Relaxed point defects in Mg7Si8O24 (C2/m)

Each is one defect in a periodic cell, named by the atoms that it adds and removes. Nearby atoms may have rearranged, and its site needn't be the most stable one. Unless it was free, the lattice is the bulk crystal's, which may come from another functional.

Si in place of one Mg atom (Mg13O48Si17, charge +2), relaxed in r2SCAN:
78
Lattice="9.611 0 -0.0463 4.8055 9.0602 -0.0232 -1.8295 0 10.3763" pbc="T T T"
Mg 4.816 5.775 -0.022
O 8.032 6.979 -0.034
O 5.636 7.496 0.994
O 5.874 4.494 1.146
O 10.506 4.591 1.149
O 0.777 1.712 1.233
Si 6.558 3.061 1.241
Si 11.368 5.942 1.216
Si 2.43 1.539 1.331
Si 7.24 7.541 1.25
O 3.367 5.828 1.524
O 2.852 0.013 1.582
O 8.214 2.971 1.611
O 8.582 0.215 1.99
Si 9.137 1.812 2.545
O 5.742 2.447 2.54
Mg 9.139 4.954 2.549
O 7.656 6.613 2.537
O 2.923 2.465 2.576
Mg 4.335 4.309 2.569
O 10.621 6.617 2.556
Mg 4.332 7.299 2.57
O 0.079 0.216 3.148
O 10.062 2.976 3.472
O 5.812 0.014 3.579
O 5.298 5.827 3.616
Si 6.232 1.544 3.8
Si 11.037 7.54 3.846
O 7.887 1.714 3.902
Si 2.108 3.061 3.887
O 7.77 4.588 3.948
Si 6.908 5.939 3.877
O 2.793 4.491 3.996
O 12.642 7.493 4.101
O 5.548 2.089 5.138
O 10.244 6.97 5.125
O 2.336 2.131 5.18
Mg 8.65 3.285 5.159
Mg 3.85 5.773 5.164
O 7.166 6.88 5.169
Mg 3.862 9.011 5.314
O -0.065 1.616 6.129
O 9.622 4.608 6.216
O 4.77 7.399 6.153
O 4.767 4.393 6.253
Si 1.528 1.511 6.446
Si 5.658 3.086 6.423
Si 10.451 5.959 6.387
Si 6.363 7.497 6.434
O 6.799 9.042 6.637
O 7.257 3.272 6.69
O 2.438 5.807 6.71
O 12.467 9.059 7.161
Mg 8.224 1.833 7.734
O 4.925 2.399 7.744
Mg 8.224 4.826 7.735
O 6.764 6.592 7.74
O 9.68 6.587 7.729
O 1.914 2.416 7.752
Mg 3.418 4.259 7.761
Mg 3.419 7.22 7.757
O -0.83 -0.001 8.328
O 9.191 3.274 8.777
O 4.397 5.809 8.811
O 9.649 9.038 8.832
Si 10.083 7.493 9.034
Si 5.31 1.509 9.059
Si 1.179 3.078 9.087
Si 5.996 5.964 9.083
O 2.076 4.379 9.279
O 6.826 4.613 9.253
O 11.676 7.394 9.313
O 6.901 1.617 9.382
Mg 12.581 9.008 10.152
O 4.497 2.147 10.314
Mg 7.796 3.289 10.309
O 9.28 6.88 10.299
O 1.276 2.051 10.351

Si in place of one Mg atom (Mg13O48Si17, charge -2), loosely relaxed in r2SCAN:
78
Lattice="9.611 0 -0.0463 4.8055 9.0602 -0.0232 -1.8295 0 10.3763" pbc="T T T"
O 8.078 6.884 0.031
O 3.115 2.278 0.228
O 5.656 7.438 1.037
O 10.519 4.563 1.103
Si 6.571 3.031 1.21
O 5.881 4.479 1.157
Si 11.361 5.932 1.182
O 0.733 1.63 1.288
Si 7.251 7.527 1.254
Si 2.378 1.521 1.444
O 2.893 0.001 1.523
O 8.262 0.133 1.454
O 3.363 5.839 1.48
O 8.204 2.918 1.59
Si 8.983 1.238 2.414
O 5.714 2.349 2.444
O 10.621 6.627 2.494
Mg 4.319 7.571 2.536
Mg 4.399 4.446 2.574
Mg 9.188 4.629 2.594
O 7.695 6.656 2.578
O 2.833 2.296 2.788
O 0.241 0.272 3.484
O 5.332 5.925 3.618
O 10.509 9.034 3.584
O 10.154 3.287 3.702
Si 6.186 1.499 3.763
O 7.831 1.612 3.8
Si 11.027 7.514 3.819
Si 6.939 5.971 3.884
Si 2.133 3.128 4.027
O 3.002 4.478 4.004
O 7.721 4.57 3.965
O 12.624 7.457 4.018
O 5.482 2.224 5.004
O 10.21 6.835 5.027
Mg 8.683 0.017 5.142
Mg 8.723 3.244 5.16
Mg 3.896 5.864 5.175
O 7.21 6.853 5.222
O 2.398 2.327 5.419
O -0.019 1.627 6.195
O 4.808 7.458 6.153
O 4.836 4.454 6.289
O 9.625 4.609 6.31
Si 5.671 3.086 6.377
Si 10.458 5.977 6.388
Si 6.386 7.526 6.449
Si 1.548 1.523 6.549
O 7.354 0.033 6.555
O 7.266 3.217 6.647
O 6.892 9.055 6.609
O 2.447 5.853 6.685
O 4.893 2.36 7.647
Mg 8.216 1.394 7.702
Mg 8.212 4.651 7.744
O 9.679 6.682 7.668
Mg 3.409 7.71 7.716
Mg 3.43 4.423 7.751
O 6.772 6.632 7.771
O 1.912 2.272 7.952
O 9.187 3.241 8.831
O 4.399 5.844 8.823
O 9.573 9.057 8.848
O -0.526 0.025 8.875
Si 5.291 1.521 8.996
Si 10.079 7.528 9.008
Si 5.991 5.972 9.084
Si 1.161 3.07 9.181
O 2.055 4.407 9.238
O 6.804 4.592 9.22
O 6.867 1.631 9.288
O 11.661 7.427 9.268
O 4.472 2.243 10.203
O 9.27 6.831 10.23
Mg 12.58 9.023 10.214
Mg 7.768 3.203 10.298
Mg 2.986 5.83 10.323

Si in place of one Mg atom (Mg13O48Si17, charge -4), relaxed in r2SCAN:
78
Lattice="9.611 0 -0.0463 4.8055 9.0602 -0.0232 -1.8295 0 10.3763" pbc="T T T"
O 3.359 2.339 0.146
O 8.092 6.783 0.145
O 0.963 1.587 0.856
Si 6.463 3.129 1.059
O 8 3.498 1.112
O 5.541 4.436 1.055
O 5.703 7.451 1.06
O 10.561 4.532 1.171
Si 11.321 5.945 1.181
Si 2.493 1.562 1.278
Si 7.294 7.567 1.316
O 3.026 0.037 1.435
O 3.325 5.91 1.511
O 8.41 0.141 1.586
O 5.889 2.317 2.391
O 10.634 6.842 2.357
Si 9.156 1.21 2.648
Mg 9.185 3.961 2.554
Mg 4.372 4.522 2.564
Mg 4.349 7.56 2.586
O 2.773 2.362 2.683
O 7.673 6.872 2.734
O 5.382 5.919 3.632
O 5.65 0.008 3.691
O 0.299 0.064 3.667
Si 6.193 1.528 3.794
Si 11 7.539 3.777
O 7.756 4.546 3.91
Si 6.997 5.963 3.908
O 10.362 3.649 4.045
O 12.587 7.42 4.05
Si 2.252 3.138 4.053
O 3.247 4.387 4.093
O 7.753 1.526 4.166
O 5.379 2.339 4.933
O 10.187 6.78 4.947
Mg 8.752 3.226 5.192
Mg 3.948 5.865 5.191
Mg 13.43 9.029 5.19
O 2.493 2.166 5.34
O 7.212 6.717 5.349
O 0.018 1.616 6.238
O 4.808 7.428 6.198
Si 10.449 5.987 6.341
Si 5.66 3.08 6.357
O 4.873 4.481 6.389
O 9.577 4.645 6.392
Si 1.595 1.505 6.514
Si 6.384 7.511 6.498
O 7.257 3.172 6.628
O 2.442 5.83 6.637
O 6.912 9.034 6.615
O 12.142 9.024 6.635
O 4.894 2.257 7.565
O 9.745 6.822 7.572
Mg 8.239 1.341 7.737
Mg 8.201 4.575 7.741
Mg 3.418 4.466 7.758
Mg 3.43 7.671 7.772
O 1.975 2.355 7.868
O 6.756 6.755 7.889
O 9.214 3.19 8.819
O 4.329 9.025 8.845
O 4.402 5.853 8.863
O 9.536 9.037 8.917
Si 5.263 1.503 8.968
Si 10.092 7.523 8.987
Si 1.202 3.113 9.126
O 1.982 4.518 9.142
O 6.837 4.606 9.118
Si 6.004 5.976 9.135
O 6.835 1.607 9.257
O 11.665 7.46 9.308
O 4.364 2.258 10.086
O 9.268 6.696 10.118
Mg -1.769 0.016 10.34
Mg 7.743 3.187 10.283
Mg 2.924 5.887 10.334

Si in place of one Mg atom (Mg13O48Si17, charge +1, atomic moments summing to 0.9 μB), loosely relaxed in r2SCAN:
78
Lattice="9.611 0 -0.0463 4.8055 9.0602 -0.0232 -1.8295 0 10.3763" pbc="T T T"
O 3.135 2.063 -0.016
Mg 9.628 3.263 -0.045
Mg 4.824 5.793 -0.003
O 5.656 7.513 0.993
O 10.538 4.58 1.133
O 0.808 1.647 1.212
O 5.882 4.486 1.155
Si 11.371 5.95 1.224
Si 2.454 1.516 1.331
Si 6.579 3.051 1.26
Si 7.258 7.538 1.25
O 3.373 5.874 1.529
O 7.722 9.058 1.54
O 8.227 2.962 1.628
O 8.413 0.272 1.714
Si 9.136 1.599 2.545
O 5.743 2.44 2.549
Mg 9.137 4.793 2.545
O 7.667 6.598 2.529
O 2.92 2.447 2.581
Mg 4.331 4.368 2.568
O 10.609 6.599 2.561
Mg 4.332 7.492 2.568
O 0.249 0.273 3.422
O 10.047 2.961 3.46
O 5.292 5.874 3.609
O 10.554 9.057 3.556
Si 6.211 1.516 3.804
Si 11.018 7.536 3.842
O 7.857 1.648 3.925
Si 2.084 3.051 3.874
Si 6.905 5.951 3.867
O 2.782 4.485 3.985
O 7.738 4.58 3.958
O 12.621 7.512 4.099
O 5.528 2.071 5.146
Mg 8.649 3.263 5.135
Mg 3.842 5.793 5.141
O 10.24 6.963 5.132
O 2.337 2.152 5.193
O 7.174 6.886 5.168
Mg 3.94 9.043 5.237
O -0.061 1.648 6.164
O 4.761 4.396 6.234
O 9.611 4.607 6.218
O 4.771 7.397 6.156
Si 5.647 3.085 6.413
Si 10.446 5.956 6.39
Si 6.361 7.5 6.426
Si 1.531 1.526 6.452
O 6.79 9.048 6.645
O 7.247 3.269 6.684
O 2.435 5.805 6.711
O 7.678 0.003 7.169
Mg 8.223 1.827 7.733
O 4.905 2.421 7.746
Mg 8.223 4.808 7.734
O 6.766 6.587 7.732
O 9.681 6.586 7.735
O 1.932 2.427 7.762
Mg 3.418 4.265 7.757
Mg 3.418 7.237 7.757
O -0.843 0.003 8.344
O 9.2 3.269 8.782
O 4.402 5.805 8.805
O 9.657 9.047 8.824
Si 10.086 7.498 9.041
Si 5.305 1.525 9.058
Si 1.188 3.083 9.098
Si 6.002 5.957 9.078
O 6.896 1.648 9.348
O 2.075 4.394 9.282
O 6.837 4.608 9.251
O 11.676 7.396 9.311
Mg 12.506 9.044 10.231
O 4.497 2.158 10.314
O 9.273 6.884 10.299
O 6.208 6.966 10.336

Si in place of one Mg atom (Mg13O48Si17, charge -1, atomic moments summing to 0.8 μB), loosely relaxed in r2SCAN:
78
Lattice="9.611 0 -0.0463 4.8055 9.0602 -0.0232 -1.8295 0 10.3763" pbc="T T T"
O 8.058 6.911 0.001
O 3.093 2.266 0.212
O 5.655 7.466 1.004
O 5.887 4.491 1.149
O 10.523 4.561 1.104
Si 6.572 3.041 1.213
Si 11.364 5.93 1.185
O 0.733 1.616 1.278
Si 7.251 7.53 1.251
O 2.894 0.005 1.498
O 8.256 0.134 1.467
Si 2.379 1.526 1.454
O 3.366 5.844 1.482
O 8.202 2.921 1.595
Si 8.985 1.243 2.42
O 5.708 2.373 2.454
O 10.63 6.625 2.499
Mg 4.321 7.574 2.539
Mg 4.395 4.446 2.571
Mg 9.187 4.622 2.591
O 7.689 6.656 2.565
O 2.839 2.3 2.79
O 0.247 0.272 3.483
O 5.328 5.933 3.608
O 10.51 9.039 3.596
O 10.15 3.273 3.693
Si 6.181 1.507 3.752
O 7.828 1.601 3.818
Si 11.025 7.516 3.813
Si 6.936 5.97 3.873
Si 2.13 3.133 4.024
O 2.99 4.488 4
O 7.715 4.568 3.957
O 12.621 7.491 4.055
O 5.509 2.184 5.038
O 10.227 6.861 5.05
Mg 8.722 3.254 5.141
Mg -0.863 0.008 5.207
Mg 3.902 5.852 5.157
O 7.215 6.851 5.21
O 2.399 2.341 5.423
O -0.027 1.634 6.194
O 4.808 7.438 6.155
O 4.837 4.451 6.28
O 9.63 4.603 6.302
Si 5.674 3.091 6.383
Si 10.459 5.968 6.388
Si 6.393 7.516 6.436
Si 1.547 1.528 6.54
O 6.867 9.054 6.603
O 7.452 0.015 6.742
O 7.274 3.211 6.662
O 2.454 5.857 6.697
Mg 8.229 1.579 7.718
O 4.898 2.369 7.659
Mg 3.43 4.379 7.744
Mg 8.216 4.696 7.744
O 9.679 6.669 7.673
Mg 3.422 7.504 7.732
O 6.777 6.624 7.762
O 1.899 2.259 7.955
O -0.608 0.011 8.721
O 9.175 3.222 8.813
O 4.391 5.862 8.796
O 9.599 9.055 8.841
Si 5.29 1.527 9.008
Si 10.076 7.517 9.013
Si 5.991 5.969 9.075
Si 1.157 3.074 9.178
O 2.051 4.407 9.23
O 6.797 4.591 9.222
O 6.873 1.635 9.295
O 11.662 7.413 9.268
O 4.469 2.242 10.211
O 9.264 6.826 10.232
Mg 12.516 9.022 10.205
Mg 7.759 3.217 10.319
Mg 2.981 5.82 10.336

Si in place of one Mg atom (Mg13O48Si17, charge -3, atomic moments summing to 0.6 μB), relaxed in r2SCAN:
78
Lattice="9.611 0 -0.0463 4.8055 9.0602 -0.0232 -1.8295 0 10.3763" pbc="T T T"
Mg 9.573 3.209 -0.043
O 8.104 6.819 0.083
O 3.261 2.275 0.174
O 0.875 1.533 1.125
Si 6.524 3.159 1.105
O 5.621 4.48 1.106
O 10.59 4.549 1.121
O 5.702 7.441 1.053
Si 11.36 5.951 1.175
O 8.085 3.442 1.299
Si 7.294 7.529 1.285
Si 2.478 1.516 1.367
O 8.361 0.071 1.546
O 3.354 5.906 1.507
O 7.815 9.054 1.487
O 5.861 2.32 2.373
O 10.613 6.702 2.439
Si 9.145 1.095 2.564
Mg 4.344 4.462 2.574
Mg 9.155 4.532 2.55
O 7.697 6.69 2.635
Mg 4.35 7.491 2.574
O 2.844 2.357 2.721
O 0.334 0.064 3.612
O 5.345 5.902 3.643
O 10.496 9.049 3.612
Si 6.224 1.512 3.743
O 10.224 3.444 3.807
Si 11.015 7.523 3.799
Si 6.952 5.963 3.915
O 7.833 1.526 3.987
Si 2.176 3.149 4.018
O 3.075 4.473 4.048
O 7.727 4.563 3.989
O 12.605 7.435 4.045
O 5.453 2.301 4.921
O 10.199 6.801 4.988
Mg 8.739 3.227 5.152
Mg 3.918 5.861 5.2
Mg 13.453 9.041 5.175
O 7.205 6.826 5.271
O 2.434 2.267 5.362
O 0 1.626 6.218
O 4.806 7.444 6.188
Si 5.675 3.068 6.345
O 4.842 4.445 6.345
O 9.622 4.621 6.355
Si 10.459 5.99 6.375
Si 1.574 1.533 6.525
Si 6.384 7.54 6.474
O 2.095 0.005 6.64
O 7.351 -0.001 6.633
O 7.27 3.187 6.621
O 2.45 5.855 6.676
O 4.93 2.254 7.568
O 9.719 6.775 7.62
Mg 8.241 1.369 7.738
Mg 8.221 4.574 7.739
Mg 3.413 4.448 7.763
O 6.768 6.71 7.823
Mg 3.431 7.69 7.761
O 1.956 2.341 7.898
O 9.198 3.183 8.842
O 4.408 5.848 8.843
O 4.758 0.005 8.948
O 4.324 9.056 8.863
Si 5.298 1.528 8.981
Si 10.095 7.543 9.002
O 6.838 4.599 9.141
Si 6.01 5.973 9.095
Si 1.184 3.087 9.157
O 1.995 4.475 9.192
O 6.87 1.619 9.3
O 11.673 7.452 9.292
O 4.44 2.333 10.101
O 9.275 6.778 10.175
Mg 2.947 5.87 10.328
Mg 3.026 9.048 10.303

Si in place of one O atom (Mg14O47Si17, charge +2), loosely relaxed in r2SCAN:
78
Lattice="9.611 0 -0.0463 4.8055 9.0602 -0.0232 -1.8295 0 10.3763" pbc="T T T"
O 8.13 6.719 0.206
O 10.54 4.559 1.088
Si 11.35 5.945 1.126
O 5.733 7.403 1.108
O 5.717 4.524 1.176
Si 6.54 3.166 1.259
Si 7.318 7.333 1.442
O 8.161 3.356 1.474
O 3.348 5.897 1.488
O 9.039 0.319 1.798
Si 2.113 1.044 1.789
O 7.886 8.825 1.832
O 2.636 2.422 2.439
O 10.6 6.681 2.417
O 5.831 2.431 2.57
Mg 4.354 4.406 2.59
Mg 9.148 4.903 2.608
Mg 4.33 7.329 2.563
O 0.671 0.604 2.674
Mg 8.853 2.063 2.754
O 7.703 6.463 2.765
O 10.05 3.385 3.648
O 10.455 9.053 3.627
O 5.291 5.915 3.693
Si 2.048 3.157 3.829
Si 10.993 7.534 3.767
Si 6.126 1.516 3.911
O 2.97 4.44 3.996
O 12.618 7.551 3.993
O 7.629 4.413 4.098
Si 6.876 5.81 4.057
O 7.733 1.532 4.201
O 2.27 1.977 4.902
O 10.241 6.723 4.94
O 5.325 2.192 5.129
Mg 3.864 5.841 5.189
Mg 8.707 3.243 5.285
Mg 13.185 9.045 5.341
O 7.162 6.609 5.47
O -0.04 1.565 6.206
O 4.761 7.536 6.162
Si 1.576 1.527 6.274
O 4.915 4.521 6.318
Si 5.653 3.096 6.436
O 9.585 4.634 6.407
Si 10.463 5.987 6.376
Si 6.334 7.594 6.503
O 2.105 0.035 6.579
O 7.261 3.198 6.711
O 2.455 5.871 6.709
O 12.09 9.026 6.88
Mg 7.876 5.137 7.301
O 2.062 2.661 7.366
O 9.674 6.825 7.565
Mg 8.056 1.532 7.654
Mg 3.527 4.465 7.73
Mg 3.359 7.518 7.75
O 4.938 2.452 7.788
O 6.712 6.91 7.93
Si 1.523 2.974 8.871
O 4.395 5.956 8.854
O 4.841 0.04 9.003
O 6.85 4.697 8.988
Si 10.062 7.545 8.964
O -0.405 0.034 9.061
Si 5.323 1.569 9.106
O -0.16 2.697 9.105
Si 5.992 6.048 9.134
O 2.155 4.355 9.242
O 11.652 7.385 9.308
O 6.94 1.634 9.449
O 1.874 1.601 9.739
Si 0.303 1.199 9.87
Mg 7.643 3.478 10.217
O 9.256 6.792 10.15
Mg 12.455 8.876 10.233
O 4.522 2.253 10.327
Mg 2.968 5.801 10.348

Si in place of one O atom (Mg14O47Si17, charge +4), loosely relaxed in r2SCAN:
78
Lattice="9.611 0 -0.0463 4.8055 9.0602 -0.0232 -1.8295 0 10.3763" pbc="T T T"
Mg 0.071 0.023 0.065
O 3.249 2.481 0.099
O 8.171 6.645 0.141
Si 9.615 7.857 0.593
O 0.859 1.745 1.026
O 5.708 7.348 0.977
O 10.998 4.241 1.075
O 6.237 4.867 1.077
Si 6.732 3.268 1.206
Si 11.545 5.772 1.206
Si 2.153 2.632 1.252
Si 6.924 6.393 1.266
O 8.309 3.358 1.538
O 3.496 5.764 1.534
O 13.467 9.059 1.925
O 10.583 6.579 2.332
O 5.849 2.656 2.47
Mg 9.164 1.796 2.607
Mg 4.368 7.276 2.635
O 2.885 2.598 2.683
O 7.72 6.471 2.661
Mg 4.414 4.187 2.921
Mg 9.154 4.768 2.869
O 0.109 0.004 3.171
O 5.716 0.033 3.447
O 10.134 3.257 3.68
O 5.348 5.813 3.686
Si 6.182 1.587 3.764
Si 10.987 7.566 3.764
O 7.753 1.621 4.114
Si 2.115 3.182 4.073
O 2.879 4.58 4.13
Si 6.931 5.903 4.08
O 12.553 7.45 4.073
O 7.691 4.515 4.161
O 5.309 2.258 4.948
O 10.126 6.821 4.904
Mg 8.672 0.016 5.135
Mg 8.66 3.181 5.225
Mg 3.864 5.868 5.241
O 2.399 2.203 5.307
O 7.212 6.914 5.289
O -0.031 1.61 6.195
O 4.787 7.463 6.16
O 9.573 4.655 6.321
Si 10.387 6.03 6.33
Si 5.563 3.028 6.377
O 4.757 4.421 6.379
Si 1.553 1.547 6.521
Si 6.364 7.589 6.493
O 7.172 3.147 6.66
O 2.38 5.914 6.669
O 2.042 0.035 6.787
O 12.426 9.04 7.184
O 4.867 2.182 7.622
Mg 3.243 4.3 7.649
Mg 8.122 4.661 7.637
O 9.69 6.881 7.593
Mg 8.171 1.759 7.733
Mg 3.403 7.275 7.737
O 1.936 2.501 7.813
O 6.755 6.69 7.833
O 3.929 9.045 8.365
O 9.123 3.229 8.767
O 4.362 5.866 8.845
Si 1.123 3.225 9.041
Si 5.961 5.858 8.972
Si 10.084 7.602 8.967
Si 5.225 1.559 9.072
O 6.776 4.517 9.126
O 1.877 4.633 9.122
O 4.63 0.015 9.2
O 6.805 1.555 9.386
O 11.605 7.484 9.407
O 4.51 2.495 10.225
Mg 7.625 3.164 10.225
Mg 2.844 5.864 10.243
O 9.159 6.767 10.275

Si in place of one O atom (Mg14O47Si17, charge -2, atomic moments summing to 1.3 μB), relaxed in r2SCAN:
78
Lattice="9.611 0 -0.0463 4.8055 9.0602 -0.0232 -1.8295 0 10.3763" pbc="T T T"
Mg 0.049 0 0.025
Mg 9.615 3.213 -0.039
Mg 4.809 5.847 -0.015
O 3.355 2.368 0.081
O 8.16 6.691 0.059
O 1.077 1.604 1.119
O 5.686 4.464 1.15
O 10.492 4.597 1.125
O 5.882 7.458 1.097
Si 6.54 3.108 1.187
Si 11.346 5.954 1.164
O 8.369 0.001 1.432
Si 2.653 1.771 1.409
Si 7.458 7.289 1.387
O 8.137 3.204 1.453
O 3.331 5.857 1.476
Si 4.139 -0.001 1.824
O 10.588 6.703 2.444
O 5.782 2.355 2.465
Mg 9.222 1.338 2.574
Mg 4.221 4.49 2.588
Mg 9.027 4.572 2.565
O 7.723 6.254 2.635
Mg 4.417 7.724 2.597
O 2.918 2.806 2.658
O 5.412 0 3.402
O 10.062 3.228 3.645
O 5.257 5.833 3.669
O 0.479 0.001 3.774
Si 6.168 1.532 3.799
Si 10.974 7.528 3.776
Si 2.039 3.284 4.003
Si 6.845 5.777 3.981
O 7.727 1.471 4.092
O 7.557 4.356 4.107
O 2.75 4.705 4.129
O 12.533 7.59 4.069
O 10.171 6.951 5.044
O 5.364 2.11 5.066
Mg -0.845 0 5.224
Mg 8.678 3.144 5.169
Mg 3.872 5.916 5.192
O 7.184 6.759 5.233
O 2.378 2.304 5.256
O -0.009 1.65 6.243
O 9.632 4.642 6.242
O 4.797 7.411 6.22
O 4.826 4.418 6.265
Si 1.581 1.535 6.449
Si 5.652 3.045 6.391
Si 10.458 6.016 6.369
Si 6.386 7.527 6.426
O 2.095 0.001 6.593
O 7.256 3.146 6.658
O 2.451 5.914 6.683
O 7.478 -0.001 6.802
O 4.921 2.344 7.689
Mg 3.44 4.434 7.715
Mg 8.246 4.626 7.691
O 9.726 6.716 7.667
Mg 8.258 1.544 7.763
O 1.982 2.37 7.81
O 6.787 6.692 7.787
Mg 3.453 7.515 7.787
O -0.545 0 8.762
O 9.235 3.219 8.783
O 4.429 5.841 8.807
O 4.841 0.001 8.888
Si 6.037 5.912 9.039
Si 10.145 7.533 9.03
Si 5.34 1.528 9.053
Si 1.231 3.148 9.062
O 2.036 4.527 9.119
O 6.843 4.534 9.095
O 6.922 1.652 9.317
O 11.727 7.409 9.294
O 4.464 2.243 10.214
O 9.27 6.82 10.193

Si in place of one O atom (Mg14O47Si17, charge -4), loosely relaxed in r2SCAN:
78
Lattice="9.611 0 -0.0463 4.8055 9.0602 -0.0232 -1.8295 0 10.3763" pbc="T T T"
Mg 4.876 9.059 0.041
O 3.241 2.566 0.127
O 8.047 6.497 0.101
O 0.933 1.712 1.11
O 5.642 4.429 1.126
O 10.451 4.627 1.104
O 5.738 7.346 1.087
Si 6.523 3.089 1.193
Si 11.329 5.968 1.171
Si 8.868 9.058 1.173
Si 2.534 1.715 1.326
Si 7.338 7.342 1.304
O 8.114 3.252 1.444
O 8.357 -0.001 1.459
O 3.309 5.808 1.468
O 5.817 2.349 2.49
O 10.621 6.707 2.468
Mg 9.204 1.35 2.591
Mg 4.233 4.435 2.581
Mg 9.04 4.622 2.559
O 7.7 6.426 2.649
Mg 4.397 7.706 2.613
O 2.897 2.626 2.675
O 10.463 9.058 3.619
O 10.092 3.246 3.657
O 5.287 5.808 3.681
Si 6.226 1.518 3.834
Si 11.031 7.538 3.812
O 5.262 9.058 3.763
Si 2.074 3.202 3.994
Si 6.879 5.854 3.971
O 7.799 1.594 4.095
O 7.655 4.464 4.086
O 2.847 4.594 4.107
O 12.604 7.462 4.072
O 5.375 2.205 5.027
O 10.18 6.852 5.005
Mg 8.685 3.154 5.17
Mg 3.88 5.902 5.192
Mg 3.894 9.058 5.201
O 2.374 2.271 5.301
O 7.179 6.788 5.275
O -0.008 1.641 6.276
O 4.815 4.437 6.301
O 9.623 4.619 6.278
O 4.797 7.417 6.252
Si 5.647 3.062 6.384
Si 10.453 5.996 6.362
Si 1.569 1.53 6.501
Si 6.375 7.528 6.477
O 7.242 3.183 6.626
O 2.437 5.876 6.649
O 6.9 9.059 6.644
O 12.208 9.058 6.642
O 9.708 6.725 7.641
O 4.903 2.331 7.663
Mg 3.387 4.453 7.696
Mg 8.194 4.606 7.673
Mg 8.26 1.363 7.779
O 1.964 2.4 7.848
O 6.77 6.657 7.823
Mg 3.455 7.694 7.802
O 9.175 3.242 8.759
O 4.371 5.815 8.782
O 9.594 9.058 8.84
O 4.373 9.059 8.945
Si 5.319 1.518 9.027
O 6.77 4.464 9.046
Si 5.966 5.844 9.033
Si 10.124 7.539 9.005
Si 1.16 3.214 9.057
O 1.962 4.595 9.068
O 6.894 1.617 9.296
O 11.7 7.44 9.273
O 4.464 2.248 10.196
O 9.27 6.81 10.174
Mg 7.745 3.205 10.324
Mg 2.94 5.853 10.347

Si in place of one O atom (Mg14O47Si17, charge +3, atomic moments summing to 0.8 μB), loosely relaxed in r2SCAN:
78
Lattice="9.611 0 -0.0463 4.8055 9.0602 -0.0232 -1.8295 0 10.3763" pbc="T T T"
Mg 4.793 5.786 -0.019
O 8.134 6.695 0.217
O 10.533 4.566 1.097
Si 11.343 5.949 1.131
O 5.734 7.408 1.086
O 5.714 4.528 1.182
Si 6.527 3.167 1.265
Si 7.316 7.328 1.442
O 8.148 3.355 1.469
O 3.342 5.901 1.48
O 9.022 0.304 1.807
Si 2.102 1.029 1.787
O 7.885 8.82 1.825
O 2.61 2.416 2.425
O 10.596 6.682 2.424
Mg 4.327 7.317 2.545
O 5.815 2.445 2.583
Mg 4.343 4.403 2.588
Mg 9.128 4.91 2.607
O 0.656 0.595 2.675
Mg 8.846 2.066 2.737
O 7.689 6.468 2.773
O 10.029 3.388 3.645
O 10.461 9.054 3.647
O 5.274 5.923 3.697
Si 2.027 3.152 3.815
Si 10.994 7.534 3.763
Si 6.119 1.523 3.907
O 2.953 4.432 3.989
O 12.623 7.559 3.999
O 7.607 4.417 4.103
Si 6.858 5.816 4.059
O 7.731 1.536 4.201
O 2.243 1.975 4.897
O 10.265 6.742 4.963
Mg 8.508 0.001 5.229
O 5.338 2.156 5.163
Mg 3.845 5.827 5.175
Mg 8.702 3.26 5.264
O 7.135 6.613 5.481
O -0.057 1.553 6.221
O 4.739 7.57 6.2
Si 1.575 1.531 6.279
O 4.904 4.53 6.308
Si 5.648 3.115 6.434
O 9.585 4.625 6.408
Si 10.468 5.97 6.381
Si 6.331 7.603 6.519
O 2.1 0.041 6.592
O 7.259 3.207 6.702
O 2.464 5.883 6.728
O 12.24 9.05 6.877
Mg 7.877 5.157 7.293
O 2.056 2.666 7.366
O 9.683 6.831 7.559
Mg 8.126 1.694 7.71
Mg 3.523 4.427 7.733
O 4.94 2.474 7.794
Mg 3.437 7.404 7.82
O 6.701 6.909 7.94
O 4.889 0.048 8.932
Si 1.531 2.956 8.883
O 4.408 5.916 8.867
O -0.458 0.048 8.994
O 6.871 4.684 8.978
Si 10.056 7.538 8.969
Si 5.312 1.588 9.115
O -0.156 2.685 9.109
Si 6.007 6.025 9.147
O 2.161 4.336 9.253
O 11.658 7.39 9.278
O 6.936 1.646 9.43
O 1.862 1.561 9.72
Si 0.291 1.165 9.861
Mg 7.637 3.488 10.244
O 9.25 6.811 10.159
Mg 12.441 8.881 10.241
O 4.503 2.235 10.341
